Relaxed structures: P63/mmc MnSb(10-10) on R-3m NaN3(11-20)

4 cells of MnSb(10-10) on 3 of NaN3(11-20), with [2-423] along [4-40-1]; the film is strained by +3.2% and −4.4% in the plane and +0.7% along its normal. The learned potential PET-MAD placed the film on the substrate, for up to three pairs of terminations. DFT then relaxed up to 6 Å on each side of the interface, with the rest of the substrate held and the rest of the film rigid, and the same atoms of each slab alone.

The interface (32 Mn, 99 N, 33 Na and 32 Sb atoms), relaxed in r2SCAN+rVV10:
196
Lattice="-7.7828 5.7048 0 -8.6635 -5.7048 0 0 0 48" pbc="T T F"
N -8.12 -3.478 7.288
N -7.119 -2.867 7.306
N -11.602 -2.255 7.325
N -6.12 -2.255 7.325
N -10.42 2.227 7.288
N -4.938 2.227 7.288
N -9.42 2.838 7.306
N -3.938 2.838 7.306
N -8.421 3.45 7.325
Na -10.994 -0.016 7.476
Na -5.512 -0.016 7.476
Na -0.03 -0.016 7.476
Na -9.838 -2.862 9.008
Na -4.356 -2.862 9.008
Na -6.657 2.843 9.008
N -14.787 -0.499 9.119
N -9.305 -0.499 9.119
N -3.823 -0.499 9.119
N -13.723 -0.01 9.132
N -8.241 -0.01 9.132
N -2.759 -0.01 9.132
N -12.659 0.479 9.151
N -7.177 0.48 9.151
N -1.695 0.479 9.151
N -8.167 -3.297 10.86
N -7.081 -2.854 10.872
N -11.478 -2.413 10.887
N -5.995 -2.413 10.887
Na -10.968 -0.004 10.91
Na -5.486 -0.004 10.91
Na -0.004 -0.004 10.91
N -10.468 2.408 10.86
N -4.986 2.408 10.86
N -9.382 2.851 10.872
N -3.9 2.851 10.872
N -8.296 3.292 10.887
Na -9.814 -2.852 12.675
Na -4.332 -2.852 12.675
N -14.799 -0.441 12.675
N -9.316 -0.441 12.675
N -3.834 -0.441 12.675
N -13.705 0 12.675
N -8.223 0 12.675
N -2.741 0 12.675
N -12.612 0.441 12.675
N -7.13 0.441 12.675
N -1.648 0.441 12.675
Na -6.633 2.852 12.675
N -8.166 -3.293 14.451
N -7.073 -2.852 14.451
N -11.461 -2.412 14.451
N -5.979 -2.412 14.451
Na -10.964 0 14.451
Na -5.482 0 14.451
Na 0 0 14.451
N -10.467 2.412 14.451
N -4.985 2.412 14.451
N -9.373 2.852 14.451
N -3.891 2.852 14.451
N -8.28 3.293 14.451
Na -9.814 -2.852 16.226
Na -4.332 -2.852 16.226
N -14.799 -0.441 16.226
N -9.316 -0.441 16.226
N -3.834 -0.441 16.226
N -13.705 0 16.226
N -8.223 0 16.226
N -2.741 0 16.226
N -12.612 0.441 16.226
N -7.13 0.441 16.226
N -1.648 0.441 16.226
Na -6.633 2.852 16.226
N -8.166 -3.293 18.002
N -7.073 -2.852 18.002
N -11.461 -2.412 18.002
N -5.979 -2.412 18.002
Na -10.964 0 18.002
Na -5.482 0 18.002
Na 0 0 18.002
N -10.467 2.412 18.002
N -4.985 2.412 18.002
N -9.373 2.852 18.002
N -3.891 2.852 18.002
N -8.28 3.293 18.002
Na -9.814 -2.852 19.778
Na -4.332 -2.852 19.778
N -14.799 -0.441 19.778
N -9.316 -0.441 19.778
N -3.834 -0.441 19.778
N -13.705 0 19.778
N -8.223 0 19.778
N -2.741 0 19.778
N -12.612 0.441 19.778
N -7.13 0.441 19.778
N -1.648 0.441 19.778
Na -6.633 2.852 19.778
N -11.548 -2.432 21.49
N -6.026 -2.398 21.521
Na -10.925 -0.019 21.519
Na -5.477 0.004 21.541
N -10.411 2.361 21.455
N -7.111 -2.831 21.609
Na -16.418 0.004 21.588
N -5.064 2.421 21.644
N -9.35 2.848 21.56
N -3.975 2.846 21.567
N -8.198 -3.267 21.696
N -8.286 3.333 21.662
N -3.591 -0.472 23.15
Na -12.067 2.84 23.244
Na -10.054 -2.838 23.297
N -14.729 -0.412 23.348
N -13.619 -0.032 23.298
N -2.531 -0.004 23.328
N -12.517 0.357 23.269
N -9.289 -0.544 23.357
N -8.24 -0.023 23.363
N -7.192 0.504 23.369
N -1.471 0.468 23.507
Na -6.686 2.928 23.5
N -6.067 -2.581 24.849
Na -5.3 0.047 24.766
N -3.779 2.339 24.802
N -10.247 2.498 24.8
Na -10.983 0.045 25.108
Na -8.166 -5.116 25.155
N -6.619 -2.895 25.831
N -3.216 2.358 25.829
N -10.615 2.543 25.908
N -7.207 -3.177 26.82
N -11.3 -3.32 26.861
N -10.998 2.542 27.027
Sb -13.254 -0.472 27.337
Sb -8.995 -0.308 27.435
Sb -8.593 5.101 27.507
Sb -4.995 -0.278 27.651
Mn -7.343 -4.676 28.527
Mn -11.213 -1.827 28.487
Mn -7.143 -1.821 28.625
Mn -11.062 1.018 28.572
Mn -2.683 1.006 28.58
Mn -3.072 -1.815 28.665
Mn -6.962 1.01 28.804
Mn -6.611 3.885 28.751
Sb -5.209 -3.276 29.901
Sb -9.276 -3.246 29.861
Sb -4.696 2.387 29.854
Sb -8.874 2.486 29.889
Sb -11.129 -0.418 30.995
Sb -7.022 -0.451 31.11
Sb -15.225 -0.357 31.068
Sb -2.894 -0.397 31.059
Mn -13.289 -1.83 32.249
Mn -9.398 -4.679 32.264
Mn -9.199 -1.835 32.264
Mn -5.056 -1.839 32.277
Mn -13.055 1.008 32.273
Mn -8.973 1.007 32.261
Mn -4.848 1.013 32.268
Mn -8.732 3.882 32.277
Sb -11.345 -3.261 33.458
Sb -7.233 -3.261 33.458
Sb -10.904 2.443 33.458
Sb -6.793 2.443 33.458
Sb -13.18 -0.409 34.656
Sb -9.069 -0.409 34.656
Sb -4.957 -0.409 34.656
Sb -0.845 -0.409 34.656
Mn -7.343 -4.688 35.855
Mn -11.234 -1.835 35.855
Mn -7.123 -1.835 35.855
Mn -3.011 -1.835 35.855
Mn -11.014 1.017 35.855
Mn -6.903 1.017 35.855
Mn -2.791 1.017 35.855
Mn -6.683 3.87 35.855
Sb -9.289 -3.261 37.053
Sb -5.177 -3.261 37.053
Sb -8.848 2.443 37.053
Sb -4.737 2.443 37.053
Sb -15.236 -0.409 38.251
Sb -11.124 -0.409 38.251
Sb -7.013 -0.409 38.251
Sb -2.901 -0.409 38.251
Mn -9.399 -4.688 39.45
Mn -13.29 -1.835 39.45
Mn -9.179 -1.835 39.45
Mn -5.067 -1.835 39.45
Mn -13.07 1.017 39.45
Mn -8.958 1.017 39.45
Mn -4.847 1.017 39.45
Mn -8.738 3.87 39.45
Sb -11.345 -3.261 40.648
Sb -7.233 -3.261 40.648
Sb -10.904 2.443 40.648
Sb -6.793 2.443 40.648

The strained slab of P63/mmc MnSb(10-10) alone (32 Mn and 32 Sb atoms), relaxed in r2SCAN+rVV10:
64
Lattice="-7.7828 5.7048 0 -8.6635 -5.7048 0 0 0 26.88" pbc="T T F"
Sb -13.268 -0.342 6.841
Sb -9.157 -0.342 6.841
Sb -5.045 -0.342 6.841
Sb -0.933 -0.342 6.841
Mn -7.426 -4.673 8.073
Mn -11.328 -1.716 8.073
Mn -7.216 -1.716 8.073
Mn -3.105 -1.716 8.073
Mn -11.097 1.032 8.073
Mn -6.985 1.032 8.073
Mn -2.874 1.032 8.073
Mn -6.776 3.989 8.073
Sb -9.377 -3.195 9.206
Sb -5.266 -3.195 9.206
Sb -8.937 2.51 9.206
Sb -4.825 2.51 9.206
Sb -15.324 -0.342 10.483
Sb -11.213 -0.342 10.483
Sb -7.101 -0.342 10.483
Sb -2.99 -0.342 10.483
Mn -9.49 -4.617 11.636
Mn -13.376 -1.772 11.636
Mn -9.265 -1.773 11.636
Mn -5.153 -1.772 11.636
Mn -13.161 1.088 11.636
Mn -9.049 1.088 11.636
Mn -4.938 1.088 11.636
Mn -8.824 3.932 11.636
Sb -11.433 -3.195 12.841
Sb -7.321 -3.195 12.841
Sb -10.993 2.51 12.841
Sb -6.881 2.51 12.841
Sb -13.269 -0.342 14.039
Sb -9.157 -0.342 14.039
Sb -5.045 -0.342 14.039
Sb -0.934 -0.342 14.039
Mn -7.431 -4.621 15.238
Mn -11.323 -1.768 15.238
Mn -7.211 -1.768 15.238
Mn -3.1 -1.768 15.238
Mn -11.103 1.084 15.238
Mn -6.991 1.084 15.238
Mn -2.88 1.084 15.238
Mn -6.771 3.936 15.238
Sb -9.377 -3.195 16.436
Sb -5.266 -3.195 16.436
Sb -8.937 2.51 16.436
Sb -4.825 2.51 16.436
Sb -15.324 -0.342 17.634
Sb -11.213 -0.342 17.634
Sb -7.101 -0.342 17.634
Sb -2.99 -0.342 17.634
Mn -9.487 -4.621 18.833
Mn -13.379 -1.768 18.833
Mn -9.267 -1.768 18.833
Mn -5.156 -1.768 18.833
Mn -13.159 1.084 18.833
Mn -9.047 1.084 18.833
Mn -4.935 1.084 18.833
Mn -8.827 3.936 18.833
Sb -11.433 -3.195 20.031
Sb -7.321 -3.195 20.031
Sb -10.993 2.51 20.031
Sb -6.881 2.51 20.031
